Relaxed crystal structures

PtAlNbO6 (P312), relaxed in r2SCAN:
{"group": "P312", "cell": {"a": 5.002, "c": 4.259}, "sites": [["Pt", "1a", 0, 0, 0], ["Al", "1d", "1/3", "2/3", 0.5], ["Nb", "1f", "2/3", "1/3", 0.5], ["O", "6l", 0.0096, 0.3457, 0.2586]]}

PtAlNbO6 (P42nm), relaxed in r2SCAN:
{"group": "P4_2nm", "cell": {"a": 4.587, "c": 8.981}, "sites": [["Pt", "2a", 0, 0, 0], ["Al", "2a", 0, 0, 0.3343], ["Nb", "2a", 0, 0, 0.6709], ["O", "4c", 0.3096, 0.3096, 0.9968], ["O", "4c", 0.2926, 0.2926, 0.3289], ["O", "4c", 0.31, 0.31, 0.6744]]}

PtAlNbO6 (Pnc2), relaxed in r2SCAN:
{"group": "Pnc2", "cell": {"a": 5.02, "b": 4.46, "c": 16.635}, "sites": [["Pt", "2a", 0, 0, 0.054], ["Al", "2a", 0, 0, 0.3891], ["Nb", "2a", 0, 0, 0.7231], ["Pt", "2b", 0.5, 0, 0.292], ["Al", "2b", 0.5, 0, 0.6234], ["Nb", "2b", 0.5, 0, 0.9583], ["O", "4c", 0.1821, 0.2703, 0.1344], ["O", "4c", 0.1686, 0.2576, 0.4639], ["O", "4c", 0.1571, 0.2743, 0.8031], ["O", "4c", 0.3205, 0.7284, 0.88], ["O", "4c", 0.3421, 0.7432, 0.5467], ["O", "4c", 0.3317, 0.7278, 0.2093]]}

PtAlNbO6 (P312), relaxed in r2SCAN:
{"group": "P312", "cell": {"a": 4.925, "c": 4.403}, "sites": [["Al", "1a", 0, 0, 0], ["Pt", "1d", "1/3", "2/3", 0.5], ["Nb", "1f", "2/3", "1/3", 0.5], ["O", "6l", -0.0076, 0.3186, 0.2455]]}

PtAlNbO6 (Pna21), relaxed in r2SCAN:
{"group": "Pna2_1", "cell": {"a": 9.614, "b": 4.801, "c": 8.941}, "sites": [["Pt", "4a", 0.8664, -0.0458, 0], ["Al", "4a", 0.8655, -0.0455, 0.3351], ["Nb", "4a", 0.8575, -0.0519, 0.6725], ["O", "4a", 0.0331, 0.2077, 0.9969], ["O", "4a", 0.0209, 0.211, 0.3333], ["O", "4a", 0.0325, 0.2064, 0.6723], ["O", "4a", 0.2212, 0.8506, 0.9977], ["O", "4a", 0.2335, 0.8347, 0.3263], ["O", "4a", 0.2286, 0.8633, 0.677]]}

PtAlNbO6 (P21), relaxed in r2SCAN:
{"group": "P2_1", "cell": {"a": 5.455, "b": 4.604, "c": 8.993, "beta": 123}, "sites": [["Pt", "2a", 0.7389, 0, -0.0042], ["Al", "2a", 0.7514, 0.0026, 0.3355], ["Nb", "2a", 0.7663, 0.0039, 0.6654], ["O", "2a", 0.0419, 0.3086, 0.1037], ["O", "2a", 0.4473, 0.6852, 0.8901], ["O", "2a", 0.0511, 0.3022, 0.4385], ["O", "2a", 0.4538, 0.7028, 0.2442], ["O", "2a", 0.066, 0.3141, 0.764], ["O", "2a", 0.4445, 0.6895, 0.5698]]}

PtAlNbO6 (P-421m), relaxed in r2SCAN:
{"group": "P-42_1m", "cell": {"a": 4.566, "c": 9.077}, "sites": [["Pt", "2c", 0, 0.5, 0.9145], ["Nb", "2c", 0, 0.5, 0.2693], ["Al", "2c", 0, 0.5, 0.5831], ["O", "4e", 0.3079, 0.8079, 0.91], ["O", "4e", 0.31, 0.81, 0.2602], ["O", "4e", 0.2994, 0.7994, 0.5764]]}

PtAlNbO6 (P21212), relaxed in r2SCAN:
{"group": "P2_12_12", "cell": {"a": 4.542, "b": 4.572, "c": 36.293}, "sites": [["Pt", "2b", 0, 0.5, 0.8489], ["Pt", "2b", 0, 0.5, 0.9353], ["Pt", "2b", 0, 0.5, 0.0216], ["Pt", "2b", 0, 0.5, 0.108], ["Nb", "2b", 0, 0.5, 0.197], ["Nb", "2b", 0, 0.5, 0.3605], ["Nb", "2b", 0, 0.5, 0.524], ["Nb", "2b", 0, 0.5, 0.6875], ["Al", "2b", 0, 0.5, 0.2756], ["Al", "2b", 0, 0.5, 0.4391], ["Al", "2b", 0, 0.5, 0.6026], ["Al", "2b", 0, 0.5, 0.766], ["O", "4c", 0.2876, 0.829, 0.8481], ["O", "4c", 0.2652, 0.852, 0.9352], ["O", "4c", 0.2637, 0.8534, 0.0216], ["O", "4c", 0.2692, 0.8481, 0.1078], ["O", "4c", 0.2971, 0.8224, 0.1948], ["O", "4c", 0.3069, 0.8099, 0.358], ["O", "4c", 0.3073, 0.8095, 0.5215], ["O", "4c", 0.306, 0.8108, 0.685], ["O", "4c", 0.2948, 0.8016, 0.2741], ["O", "4c", 0.2968, 0.7991, 0.4376], ["O", "4c", 0.2967, 0.7992, 0.6011], ["O", "4c", 0.2934, 0.8048, 0.7644]]}

PtAlNbO6 (Pbcn), relaxed in r2SCAN:
{"group": "Pbcn", "cell": {"a": 4.505, "b": 16.649, "c": 4.941}, "sites": [["Al", "4c", 0, 0.0495, 0.25], ["Nb", "4c", 0, 0.394, 0.25], ["Pt", "4c", 0, 0.7137, 0.25], ["O", "8d", 0.2596, 0.1236, 0.4185], ["O", "8d", 0.2764, 0.4636, 0.4266], ["O", "8d", 0.2569, 0.7984, 0.4111]]}

AlNbO4 (P2/c), relaxed in r2SCAN:
{"group": "P2/c", "cell": {"a": 4.893, "b": 4.798, "c": 5.307, "beta": 102.98}, "sites": [["Nb", "2e", 0, 0.2012, 0.25], ["Al", "2f", 0.5, 0.6719, 0.25], ["O", "4g", 0.242, 0.0435, 0.6128], ["O", "4g", 0.2559, 0.493, 0.4149]]}

PtAlNbO6 (P-1), relaxed in r2SCAN:
{"group": "P-1", "cell": {"a": 4.543, "b": 5.465, "c": 29.843, "alpha": 86.9, "beta": 88.82, "gamma": 90.1}, "sites": [["Nb", "2i", 0.0016, 0.1767, 0.0408], ["Nb", "2i", 0.0108, 0.7736, 0.1224], ["Nb", "2i", 0.0133, 0.1303, 0.2038], ["Nb", "2i", 0.0288, 0.7256, 0.2842], ["Al", "2i", 0.5032, 0.6452, 0.0408], ["Al", "2i", 0.5084, 0.3061, 0.1222], ["Al", "2i", 0.5187, 0.5934, 0.2041], ["Al", "2i", 0.5195, 0.2454, 0.2868], ["Pt", "2i", 0.0194, 0.048, 0.3696], ["Pt", "2i", 0.5166, 0.5418, 0.3706], ["Pt", "2i", 0.0056, 0.3481, 0.4567], ["Pt", "2i", 0.5057, 0.8488, 0.4566], ["O", "2i", 0.282, 0.3692, 0.0701], ["O", "2i", 0.2389, 0.8617, 0.0675], ["O", "2i", 0.7233, 0.3863, 0.0115], ["O", "2i", 0.7678, 0.8773, 0.0141], ["O", "2i", 0.2888, 0.5638, 0.1518], ["O", "2i", 0.2441, 0.0739, 0.1491], ["O", "2i", 0.7297, 0.5825, 0.0931], ["O", "2i", 0.7732, 0.0897, 0.0956], ["O", "2i", 0.2951, 0.3172, 0.2334], ["O", "2i", 0.2553, 0.8119, 0.2303], ["O", "2i", 0.7354, 0.3383, 0.1744], ["O", "2i", 0.7813, 0.8281, 0.1772], ["O", "2i", 0.2996, 0.504, 0.3135], ["O", "2i", 0.2545, 0.0121, 0.3119], ["O", "2i", 0.7427, 0.5324, 0.2561], ["O", "2i", 0.7845, 0.0375, 0.2584], ["O", "2i", 0.2506, 0.2954, 0.401], ["O", "2i", 0.2763, 0.7972, 0.401], ["O", "2i", 0.8009, 0.782, 0.3405], ["O", "2i", 0.745, 0.285, 0.3384], ["O", "2i", 0.2391, 0.5992, 0.4878], ["O", "2i", 0.2645, 0.0991, 0.4877], ["O", "2i", 0.774, 0.0974, 0.4255], ["O", "2i", 0.745, 0.5961, 0.4258]]}

PtAlNbO6 (P-1), relaxed in r2SCAN:
{"group": "P-1", "cell": {"a": 4.561, "b": 5.457, "c": 7.654, "alpha": 102.8, "beta": 89.12, "gamma": 89.64}, "sites": [["Pt", "1b", 0, 0, 0.5], ["Pt", "1h", 0.5, 0.5, 0.5], ["Nb", "2i", 0.0148, 0.2414, 0.1568], ["Al", "2i", 0.4972, 0.7215, 0.1681], ["O", "2i", 0.2862, 0.4871, 0.2736], ["O", "2i", 0.2313, 0.9782, 0.2682], ["O", "2i", 0.7246, 0.4018, 0.044], ["O", "2i", 0.7611, 0.9032, 0.0562], ["O", "2i", 0.791, 0.2417, 0.3842], ["O", "2i", 0.7226, 0.7347, 0.3745]]}

PtAlNbO6 (P1), relaxed in r2SCAN:
{"group": "P1", "cell": {"a": 4.518, "b": 5.518, "c": 7.678, "alpha": 102.57, "beta": 89.4, "gamma": 89.63}, "sites": [["Pt", "1a", 0, 0, 0.5], ["Al", "1a", 0.4984, 0.4883, 0.5005], ["Nb", "1a", 0.0074, 0.2185, 0.1577], ["Nb", "1a", 0.9856, 0.76, 0.8192], ["Pt", "1a", 0.5017, 0.6927, 0.1677], ["Al", "1a", 0.4917, 0.2827, 0.8188], ["O", "1a", 0.2796, 0.4668, 0.2871], ["O", "1a", 0.7117, 0.5208, 0.7143], ["O", "1a", 0.2366, 0.9751, 0.2746], ["O", "1a", 0.7679, 0.0333, 0.7318], ["O", "1a", 0.7273, 0.3941, 0.0377], ["O", "1a", 0.2707, 0.5924, 0.9386], ["O", "1a", 0.7687, 0.9031, 0.0498], ["O", "1a", 0.2397, 0.1035, 0.9444], ["O", "1a", 0.7791, 0.2386, 0.3833], ["O", "1a", 0.2288, 0.7573, 0.6109], ["O", "1a", 0.7211, 0.7213, 0.3957], ["O", "1a", 0.2841, 0.2688, 0.6108]]}

PtAlNbO6 (Pbcn), relaxed in r2SCAN:
{"group": "Pbcn", "cell": {"a": 4.465, "b": 17.551, "c": 4.735}, "sites": [["Al", "4c", 0, 0.0415, 0.25], ["Pt", "4c", 0, 0.2078, 0.25], ["Nb", "4c", 0, 0.3911, 0.25], ["O", "8d", 0.2249, 0.119, 0.4185], ["O", "8d", 0.2658, 0.4629, 0.4222], ["O", "8d", 0.218, 0.2968, 0.4188]]}

PtAlNbO6 (P21212), relaxed in r2SCAN:
{"group": "P2_12_12", "cell": {"a": 4.467, "b": 4.714, "c": 35.166}, "sites": [["Pt", "2b", 0, 0.5, 0.0222], ["Pt", "2b", 0.5, 0, 0.0663], ["Pt", "2b", 0, 0.5, 0.1111], ["Pt", "2b", 0.5, 0, 0.1543], ["Nb", "2b", 0, 0.5, 0.2034], ["Al", "2b", 0.5, 0, 0.237], ["Al", "2a", 0.5, 0.5, 0.2792], ["Nb", "2a", 0, 0, 0.3117], ["Nb", "2a", 0.5, 0.5, 0.3655], ["Al", "2a", 0, 0, 0.3978], ["Al", "2b", 0, 0.5, 0.4408], ["Nb", "2b", 0.5, 0, 0.4731], ["O", "4c", 0.2616, 0.1502, 0.0221], ["O", "4c", 0.2373, 0.6507, 0.0665], ["O", "4c", 0.2626, 0.1516, 0.1105], ["O", "4c", 0.2206, 0.6646, 0.156], ["O", "4c", 0.2726, 0.1663, 0.1984], ["O", "4c", 0.266, 0.6715, 0.2393], ["O", "4c", 0.2676, 0.1727, 0.2763], ["O", "4c", 0.2732, 0.6687, 0.3182], ["O", "4c", 0.2268, 0.1687, 0.3589], ["O", "4c", 0.2327, 0.6725, 0.4009], ["O", "4c", 0.2326, 0.1726, 0.4377], ["O", "4c", 0.2269, 0.6688, 0.4797]]}

PtAlNbO6 (P2/m), relaxed in r2SCAN:
{"group": "P2/m", "cell": {"a": 4.459, "b": 17.556, "c": 4.738, "beta": 89.93}, "sites": [["Pt", "1a", 0, 0, 0], ["Nb", "2l", 0.5, 0.0954, 0.5], ["Al", "2i", 0, 0.1649, 0], ["Al", "2k", 0, 0.2466, 0.5], ["Nb", "2j", 0.5, 0.3151, 0], ["Pt", "2k", 0, 0.4124, 0.5], ["Pt", "1e", 0.5, 0.5, 0], ["O", "2m", 0.2865, 0, 0.6692], ["O", "4o", 0.2263, 0.0872, 0.1682], ["O", "4o", 0.2347, 0.1681, 0.6715], ["O", "4o", 0.2338, 0.2431, 0.1718], ["O", "4o", 0.2268, 0.3242, 0.6672], ["O", "4o", 0.2813, 0.4096, 0.1664], ["O", "2n", 0.2354, 0.5, 0.6545]]}

PtAlNbO6 (Pbcn), relaxed in r2SCAN+rVV10:
{"group": "Pbcn", "cell": {"a": 4.45, "b": 17.526, "c": 4.726}, "sites": [["Al", "4c", 0, 0.0415, 0.25], ["Pt", "4c", 0, 0.2078, 0.25], ["Nb", "4c", 0, 0.3911, 0.25], ["O", "8d", 0.2258, 0.1191, 0.4177], ["O", "8d", 0.2656, 0.4631, 0.4224], ["O", "8d", 0.2196, 0.2968, 0.4177]]}
